Relaxed surfaces of Ag7As9Bi8 (P21/m)

Miller indices refer to the conventional cell with roughly a = 4.3 Å, b = 4.1 Å, c = 65.5 Å, beta = 90.4°. A slab's termination, or an adsorbate's site, needn't be the most stable one. Unless it was free, the lattice is the bulk crystal's, which may come from another functional.

A (001) slab (14 Ag, 18 As and 16 Bi atoms), relaxed in r2SCAN+rVV10 with the first 40 atoms held:
48
Lattice="4.1536 0 0 0 4.3134 0 0 0 76.9414" pbc="T T F"
As 1.038 1.982 13.258
Bi 3.115 0.088 13.529
As 3.115 0.047 16.314
Bi 1.038 2.464 16.581
As 1.038 2.43 19.365
Bi 3.115 0.536 19.648
As 3.115 0.514 22.43
Bi 1.038 2.937 22.727
As 1.038 2.948 25.51
Bi 3.115 1.076 25.788
As 3.115 1.108 28.574
As 1.038 3.865 28.75
Bi 1.038 3.897 31.535
As 3.115 2.026 31.813
Bi 3.115 2.036 34.597
As 1.038 0.146 34.893
Bi 1.038 0.124 37.676
As 3.115 2.544 37.959
Bi 3.115 2.51 40.743
As 1.038 0.614 41.01
Bi 1.038 0.572 43.795
As 3.115 2.991 44.065
Bi 3.115 2.956 46.863
As 1.038 1.056 47.132
Bi 1.038 0.992 49.911
As 3.115 3.387 50.094
Bi 3.115 3.295 52.9
As 1.038 1.385 53.51
Ag 3.115 1.074 55.526
Ag 1.038 3.252 55.55
Ag 1.038 1.073 57.462
Ag 3.115 3.251 57.475
Ag 3.115 1.095 59.385
Ag 1.038 3.224 59.391
Ag 1.038 1.063 61.298
Ag 3.115 3.25 61.314
Ag 3.115 1.089 63.22
Ag 1.038 3.219 63.227
Ag 1.038 1.063 65.137
Ag 3.115 3.24 65.15
As 1.038 1.716 7.35
Bi 3.115 4.199 7.517
Bi 1.038 2.039 10.307
As 3.115 3.935 10.293
Ag 3.115 1.068 67.07
Ag 1.038 3.245 67.108
As 3.115 2.85 69.144
Bi 1.038 0.984 69.455
